Relaxed crystal structures

Zn16Al15SbO16N16 (Cm), relaxed in r2SCANh:
{"group": "Cm", "cell": {"a": 15.057, "b": 12.598, "c": 10.247, "beta": 132.83}, "sites": [["Zn", "4b", 0, 0.1231, 0], ["Zn", "4b", 0.0002, 0.3747, 0.4801], ["Zn", "4b", 0.0007, 0.3754, 0.9818], ["Zn", "4b", 0.0054, 0.1299, 0.4727], ["Zn", "4b", 0.147, 0.3719, 0.8768], ["Zn", "4b", 0.1488, 0.3756, 0.3787], ["Zn", "4b", 0.1542, 0.1271, 0.8876], ["Zn", "4b", 0.157, 0.1257, 0.3849], ["Al", "2a", 0.2427, 0, 0.7315], ["Al", "2a", 0.2463, 0, 0.2327], ["Al", "2a", 0.4072, 0, 0.1439], ["Al", "2a", 0.4076, 0, 0.6455], ["Al", "2a", 0.7414, 0, 0.2136], ["Al", "2a", 0.7418, 0, 0.7449], ["Al", "2a", 0.9073, 0, 0.1678], ["Al", "4b", 0.2424, 0.2497, 0.7299], ["Al", "4b", 0.2461, 0.2514, 0.2339], ["Al", "4b", 0.4082, 0.2477, 0.1423], ["Al", "4b", 0.408, 0.2493, 0.648], ["Sb", "2a", 0.9043, 0, 0.6295], ["O", "2a", 0.2557, 0, 0.0633], ["O", "2a", 0.2564, 0, 0.5668], ["O", "2a", 0.3944, 0, 0.9534], ["O", "2a", 0.3973, 0, 0.4565], ["O", "2a", 0.7399, 0, 0.0324], ["O", "2a", 0.7452, 0, 0.571], ["O", "2a", 0.8941, 0, 0.9623], ["O", "2a", 0.9021, 0, 0.3576], ["O", "4b", 0.2565, 0.2525, 0.5656], ["O", "4b", 0.258, 0.2506, 0.0674], ["O", "4b", 0.3935, 0.2464, 0.9504], ["O", "4b", 0.3971, 0.2535, 0.4587], ["N", "4b", 0.1683, 0.3724, 0.709], ["N", "4b", 0.1694, 0.1249, 0.71], ["N", "4b", 0.1722, 0.3767, 0.2101], ["N", "4b", 0.176, 0.1254, 0.2131], ["N", "4b", 0.4784, 0.1249, 0.7687], ["N", "4b", 0.4796, 0.1237, 0.2684], ["N", "4b", 0.4856, 0.371, 0.7902], ["N", "4b", 0.487, 0.369, 0.2615]]}

Zn16InAl15O16N16 (Cm), no spin, relaxed in r2SCANh:
{"group": "Cm", "cell": {"a": 15.029, "b": 12.646, "c": 10.186, "beta": 132.68}, "sites": [["Zn", "4b", 0, 0.1286, 0], ["Zn", "4b", -0.0023, 0.3746, 0.4904], ["Zn", "4b", -0.0026, 0.3759, 0.9906], ["Zn", "4b", -0.0003, 0.1264, 0.4869], ["Zn", "4b", 0.1473, 0.3744, 0.8914], ["Zn", "4b", 0.1459, 0.3751, 0.3878], ["Zn", "4b", 0.1546, 0.129, 0.897], ["Zn", "4b", 0.1508, 0.125, 0.394], ["Al", "2a", 0.2412, 0, 0.7406], ["Al", "2a", 0.2418, 0, 0.2409], ["Al", "2a", 0.4049, 0, 0.1549], ["Al", "2a", 0.4046, 0, 0.6531], ["Al", "2a", 0.7397, 0, 0.2329], ["Al", "2a", 0.7363, 0, 0.7396], ["Al", "2a", 0.9055, 0, 0.1525], ["Al", "4b", 0.2408, 0.2502, 0.7397], ["Al", "4b", 0.2421, 0.2507, 0.2422], ["Al", "4b", 0.4057, 0.2501, 0.1545], ["Al", "4b", 0.4059, 0.2454, 0.6555], ["In", "2a", 0.9116, 0, 0.6622], ["O", "2a", 0.2531, 0, 0.0729], ["O", "2a", 0.2533, 0, 0.5736], ["O", "2a", 0.3924, 0, 0.9633], ["O", "2a", 0.3936, 0, 0.463], ["O", "2a", 0.7523, 0, 0.0671], ["O", "2a", 0.7349, 0, 0.5611], ["O", "2a", 0.8917, 0, 0.9584], ["O", "2a", 0.8955, 0, 0.4405], ["O", "4b", 0.2542, 0.2506, 0.5741], ["O", "4b", 0.2556, 0.2521, 0.077], ["O", "4b", 0.3919, 0.2485, 0.9624], ["O", "4b", 0.3937, 0.2509, 0.4643], ["N", "4b", 0.1672, 0.3735, 0.7197], ["N", "4b", 0.1685, 0.125, 0.7178], ["N", "4b", 0.1686, 0.3756, 0.2181], ["N", "4b", 0.1717, 0.1252, 0.223], ["N", "4b", 0.4776, 0.1221, 0.7788], ["N", "4b", 0.4761, 0.1253, 0.2767], ["N", "4b", 0.4892, 0.3601, 0.7975], ["N", "4b", 0.4794, 0.3749, 0.2743]]}

Zn16Al16O15N16S (Cm), relaxed in r2SCANh:
{"group": "Cm", "cell": {"a": 15.066, "b": 12.591, "c": 10.229, "beta": 132.6}, "sites": [["Zn", "4b", 0, 0.1237, 0], ["Zn", "4b", 0.001, 0.3749, 0.5004], ["Zn", "4b", 0.0026, 0.1281, 0.5027], ["Zn", "4b", 0.1392, 0.3615, 0.8991], ["Zn", "4b", 0.1471, 0.3726, 0.3864], ["Zn", "4b", 0.1515, 0.1238, 0.901], ["Zn", "4b", 0.1569, 0.1272, 0.4071], ["Zn", "4b", 0.4961, 0.1252, 0.9965], ["Al", "2a", 0.2434, 0, 0.2363], ["Al", "2a", 0.2437, 0, 0.7372], ["Al", "2a", 0.4057, 0, 0.1494], ["Al", "2a", 0.407, 0, 0.6489], ["Al", "2a", 0.7396, 0, 0.7027], ["Al", "2a", 0.7433, 0, 0.2341], ["Al", "2a", 0.9101, 0, 0.6464], ["Al", "2a", 0.9293, 0, 0.1832], ["Al", "4b", 0.2432, 0.2488, 0.2368], ["Al", "4b", 0.2425, 0.2512, 0.7344], ["Al", "4b", 0.4057, 0.2522, 0.6489], ["Al", "4b", 0.4067, 0.2507, 0.1493], ["O", "2a", 0.2549, 0, 0.927], ["O", "2a", 0.2565, 0, 0.4276], ["O", "2a", 0.3945, 0, 0.8151], ["O", "2a", 0.3947, 0, 0.3171], ["O", "2a", 0.7574, 0, 0.4273], ["O", "2a", 0.8957, 0, 0.8092], ["O", "2a", 0.8999, 0, 0.3286], ["O", "4b", 0.2557, 0.2485, 0.9263], ["O", "4b", 0.2565, 0.2506, 0.4276], ["O", "4b", 0.3935, 0.2509, 0.3146], ["O", "4b", 0.3942, 0.2523, 0.8162], ["N", "4b", 0.1671, 0.3721, 0.5973], ["N", "4b", 0.1675, 0.3732, 0.1165], ["N", "4b", 0.1701, 0.1245, 0.1117], ["N", "4b", 0.172, 0.125, 0.6142], ["N", "4b", 0.4751, 0.1272, 0.666], ["N", "4b", 0.4763, 0.1248, 0.1673], ["N", "4b", 0.4824, 0.3743, 0.6731], ["N", "4b", 0.4879, 0.373, 0.1814], ["S", "2a", 0.7436, 0, 0.9225]]}

HgZn15Al16O16N16 (Cm), relaxed in r2SCANh:
{"group": "Cm", "cell": {"a": 15.013, "b": 12.574, "c": 10.189, "beta": 132.45}, "sites": [["Hg", "2a", 0, 0, 0], ["Zn", "2a", 0.0216, 0, 0.5073], ["Zn", "2a", 0.3684, 0, 0.6042], ["Zn", "2a", 0.3685, 0, 0.1056], ["Zn", "2a", 0.5179, 0, 0.5042], ["Zn", "2a", 0.52, 0, 0.0061], ["Zn", "2a", 0.8649, 0, 0.1089], ["Zn", "2a", 0.8674, 0, 0.5935], ["Zn", "4b", 0.0183, 0.2488, 0.5061], ["Zn", "4b", 0.0205, 0.249, 0.0057], ["Zn", "4b", 0.369, 0.2508, 0.1052], ["Zn", "4b", 0.3694, 0.2506, 0.6059], ["Al", "4b", 0.1101, 0.3747, 0.3396], ["Al", "4b", 0.1112, 0.3753, 0.8412], ["Al", "4b", 0.1134, 0.1259, 0.8429], ["Al", "4b", 0.1151, 0.1279, 0.3503], ["Al", "4b", 0.2696, 0.3728, 0.7475], ["Al", "4b", 0.2752, 0.3742, 0.2558], ["Al", "4b", 0.2776, 0.1264, 0.257], ["Al", "4b", 0.2787, 0.1251, 0.7599], ["O", "4b", 0.1194, 0.3723, 0.5279], ["O", "4b", 0.125, 0.3761, 0.0335], ["O", "4b", 0.1276, 0.1269, 0.5407], ["O", "4b", 0.1315, 0.1346, 0.0362], ["O", "4b", 0.2615, 0.3729, 0.4201], ["O", "4b", 0.2629, 0.3765, 0.9208], ["O", "4b", 0.2639, 0.1255, 0.4231], ["O", "4b", 0.2653, 0.1254, 0.9244], ["N", "2a", 0.0404, 0, 0.7201], ["N", "2a", 0.0415, 0, 0.2449], ["N", "2a", 0.3485, 0, 0.278], ["N", "2a", 0.3504, 0, 0.7791], ["N", "2a", 0.5385, 0, 0.2172], ["N", "2a", 0.5386, 0, 0.717], ["N", "2a", 0.8268, 0, 0.7405], ["N", "2a", 0.8491, 0, 0.2842], ["N", "4b", 0.0388, 0.2491, 0.2171], ["N", "4b", 0.0391, 0.2503, 0.718], ["N", "4b", 0.3497, 0.2508, 0.7788], ["N", "4b", 0.351, 0.2514, 0.2796]]}

Zn16GaAl15O16N16 (Cm), relaxed in r2SCANh:
{"group": "Cm", "cell": {"a": 14.985, "b": 12.577, "c": 10.15, "beta": 132.62}, "sites": [["Zn", "4b", 0, 0.1245, 0], ["Zn", "4b", 0.0001, 0.125, 0.4995], ["Zn", "4b", 0.001, 0.375, 0.0007], ["Zn", "4b", 0.0024, 0.374, 0.5024], ["Zn", "4b", 0.3494, 0.3752, 0.099], ["Zn", "4b", 0.3495, 0.3749, 0.5994], ["Zn", "4b", 0.3499, 0.1251, 0.601], ["Zn", "4b", 0.3498, 0.1258, 0.0971], ["Ga", "2a", 0.2612, 0, 0.2529], ["Al", "2a", 0.0914, 0, 0.8341], ["Al", "2a", 0.0926, 0, 0.3372], ["Al", "2a", 0.2572, 0, 0.7513], ["Al", "2a", 0.5929, 0, 0.3366], ["Al", "2a", 0.5927, 0, 0.8363], ["Al", "2a", 0.7571, 0, 0.2509], ["Al", "2a", 0.7572, 0, 0.7507], ["Al", "4b", 0.0928, 0.2498, 0.3363], ["Al", "4b", 0.0925, 0.2499, 0.8362], ["Al", "4b", 0.2574, 0.25, 0.7511], ["Al", "4b", 0.2569, 0.2511, 0.2508], ["O", "2a", 0.0998, 0, 0.0212], ["O", "2a", 0.1051, 0, 0.5292], ["O", "2a", 0.2443, 0, 0.9182], ["O", "2a", 0.246, 0, 0.4264], ["O", "2a", 0.6054, 0, 0.0284], ["O", "2a", 0.6053, 0, 0.5284], ["O", "2a", 0.7444, 0, 0.9172], ["O", "2a", 0.7447, 0, 0.4179], ["O", "4b", 0.1054, 0.2498, 0.0285], ["O", "4b", 0.1058, 0.2496, 0.5286], ["O", "4b", 0.2443, 0.2503, 0.9172], ["O", "4b", 0.2446, 0.2498, 0.4177], ["N", "4b", 0.0199, 0.1249, 0.2129], ["N", "4b", 0.0196, 0.1254, 0.7116], ["N", "4b", 0.02, 0.375, 0.713], ["N", "4b", 0.0208, 0.3749, 0.2132], ["N", "4b", 0.3303, 0.125, 0.7744], ["N", "4b", 0.3298, 0.3754, 0.2722], ["N", "4b", 0.3295, 0.3749, 0.7721], ["N", "4b", 0.3328, 0.1286, 0.2733]]}

Zn16Al16O15N16Se (Cm), relaxed in r2SCANh:
{"group": "Cm", "cell": {"a": 15.093, "b": 12.601, "c": 10.251, "beta": 132.57}, "sites": [["Zn", "4b", 0, 0.1233, 0], ["Zn", "4b", 0.0014, 0.3748, 0.5006], ["Zn", "4b", 0.0033, 0.1289, 0.5031], ["Zn", "4b", 0.1354, 0.3569, 0.8984], ["Zn", "4b", 0.146, 0.3718, 0.3824], ["Zn", "4b", 0.1516, 0.1233, 0.9009], ["Zn", "4b", 0.1583, 0.1277, 0.4085], ["Zn", "4b", 0.495, 0.1253, 0.9955], ["Al", "2a", 0.2434, 0, 0.2361], ["Al", "2a", 0.2438, 0, 0.7371], ["Al", "2a", 0.4051, 0, 0.1487], ["Al", "2a", 0.4068, 0, 0.6482], ["Al", "2a", 0.739, 0, 0.6938], ["Al", "2a", 0.7433, 0, 0.2334], ["Al", "2a", 0.9109, 0, 0.6449], ["Al", "2a", 0.9344, 0, 0.1906], ["Al", "4b", 0.2423, 0.2515, 0.7336], ["Al", "4b", 0.2433, 0.2485, 0.2368], ["Al", "4b", 0.4049, 0.2528, 0.6478], ["Al", "4b", 0.4065, 0.2509, 0.1487], ["O", "2a", 0.2547, 0, 0.9264], ["O", "2a", 0.2567, 0, 0.4272], ["O", "2a", 0.3944, 0, 0.8143], ["O", "2a", 0.3945, 0, 0.3168], ["O", "2a", 0.7579, 0, 0.4269], ["O", "2a", 0.896, 0, 0.8066], ["O", "2a", 0.9013, 0, 0.3314], ["O", "4b", 0.2557, 0.2477, 0.9255], ["O", "4b", 0.2567, 0.2507, 0.4271], ["O", "4b", 0.3931, 0.2511, 0.3135], ["O", "4b", 0.394, 0.253, 0.8156], ["N", "4b", 0.1663, 0.3714, 0.5932], ["N", "4b", 0.1667, 0.3727, 0.1175], ["N", "4b", 0.17, 0.1243, 0.1112], ["N", "4b", 0.1725, 0.1249, 0.6143], ["N", "4b", 0.4736, 0.1279, 0.6638], ["N", "4b", 0.4751, 0.1247, 0.1656], ["N", "4b", 0.483, 0.374, 0.6729], ["N", "4b", 0.4898, 0.3725, 0.1835], ["Se", "2a", 0.7419, 0, 0.9205]]}

BiZn16Al15O16N16 (Cm), relaxed in r2SCANh:
{"group": "Cm", "cell": {"a": 15.074, "b": 12.626, "c": 10.251, "beta": 132.8}, "sites": [["Bi", "2a", 0, 0, 0], ["Zn", "4b", 0.0981, 0.3745, 0.3368], ["Zn", "4b", 0.0982, 0.3755, 0.8352], ["Zn", "4b", 0.099, 0.1242, 0.8212], ["Zn", "4b", 0.1041, 0.1304, 0.3564], ["Zn", "4b", 0.2448, 0.3716, 0.2326], ["Zn", "4b", 0.2449, 0.3759, 0.7333], ["Zn", "4b", 0.2545, 0.1257, 0.7448], ["Zn", "4b", 0.2541, 0.1283, 0.2401], ["Al", "2a", 0.0054, 0, 0.4716], ["Al", "2a", 0.3412, 0, 0.5715], ["Al", "2a", 0.344, 0, 0.076], ["Al", "2a", 0.5046, 0, 0.4858], ["Al", "2a", 0.505, 0, 0.9862], ["Al", "2a", 0.8367, 0, 0.5535], ["Al", "2a", 0.8379, 0, 0.0863], ["Al", "4b", 0.0057, 0.2514, 0.4899], ["Al", "4b", 0.0067, 0.2528, 0.985], ["Al", "4b", 0.3407, 0.25, 0.5719], ["Al", "4b", 0.3439, 0.2514, 0.0741], ["O", "2a", 0.3535, 0, 0.2642], ["O", "2a", 0.354, 0, 0.7627], ["O", "2a", 0.4923, 0, 0.6513], ["O", "2a", 0.4952, 0, 0.1551], ["O", "2a", 0.8297, 0, 0.7218], ["O", "2a", 0.8417, 0, 0.2678], ["O", "2a", 0.9912, 0, 0.6456], ["O", "2a", 0.9999, 0, 0.2484], ["O", "4b", 0.3548, 0.2523, 0.7644], ["O", "4b", 0.3566, 0.2519, 0.265], ["O", "4b", 0.4915, 0.2469, 0.6528], ["O", "4b", 0.4949, 0.2534, 0.1518], ["N", "4b", 0.0759, 0.3754, 0.5056], ["N", "4b", 0.0766, 0.3768, 0.0043], ["N", "4b", 0.0838, 0.1293, 0.5272], ["N", "4b", 0.0885, 0.135, 0.0035], ["N", "4b", 0.2659, 0.3718, 0.4424], ["N", "4b", 0.2681, 0.1248, 0.4472], ["N", "4b", 0.2702, 0.377, 0.951], ["N", "4b", 0.2742, 0.1254, 0.9548]]}

CdZn15Al16O16N16 (Cm), relaxed in r2SCANh:
{"group": "Cm", "cell": {"a": 15.02, "b": 12.581, "c": 10.165, "beta": 132.52}, "sites": [["Cd", "2a", 0, 0, 0], ["Zn", "2a", 0.0027, 0, 0.506], ["Zn", "2a", 0.3509, 0, 0.1043], ["Zn", "2a", 0.3506, 0, 0.6027], ["Zn", "2a", 0.5012, 0, 0.5037], ["Zn", "2a", 0.5023, 0, 0.0052], ["Zn", "2a", 0.8486, 0, 0.1053], ["Zn", "2a", 0.8485, 0, 0.5971], ["Zn", "4b", 0.0016, 0.249, 0.505], ["Zn", "4b", 0.0023, 0.2511, 0.0047], ["Zn", "4b", 0.3513, 0.2511, 0.104], ["Zn", "4b", 0.3511, 0.2506, 0.6041], ["Al", "4b", 0.0929, 0.3746, 0.3395], ["Al", "4b", 0.0934, 0.3753, 0.8401], ["Al", "4b", 0.095, 0.1259, 0.3451], ["Al", "4b", 0.0958, 0.1265, 0.8406], ["Al", "4b", 0.2539, 0.3739, 0.7497], ["Al", "4b", 0.2582, 0.3748, 0.2552], ["Al", "4b", 0.2605, 0.1251, 0.7573], ["Al", "4b", 0.2611, 0.1267, 0.2576], ["O", "4b", 0.1029, 0.3726, 0.5287], ["O", "4b", 0.1072, 0.3759, 0.0328], ["O", "4b", 0.1089, 0.1259, 0.5378], ["O", "4b", 0.1134, 0.1338, 0.0351], ["O", "4b", 0.2442, 0.3737, 0.42], ["O", "4b", 0.2454, 0.1252, 0.4213], ["O", "4b", 0.2449, 0.3753, 0.9206], ["O", "4b", 0.2472, 0.1253, 0.9225], ["N", "2a", 0.0208, 0, 0.2316], ["N", "2a", 0.0219, 0, 0.7206], ["N", "2a", 0.3308, 0, 0.2769], ["N", "2a", 0.3325, 0, 0.7777], ["N", "2a", 0.521, 0, 0.2169], ["N", "2a", 0.5208, 0, 0.716], ["N", "2a", 0.8152, 0, 0.7537], ["N", "2a", 0.8314, 0, 0.2809], ["N", "4b", 0.0211, 0.2493, 0.2164], ["N", "4b", 0.0208, 0.2505, 0.7163], ["N", "4b", 0.3318, 0.2508, 0.7777], ["N", "4b", 0.3333, 0.2515, 0.2788]]}
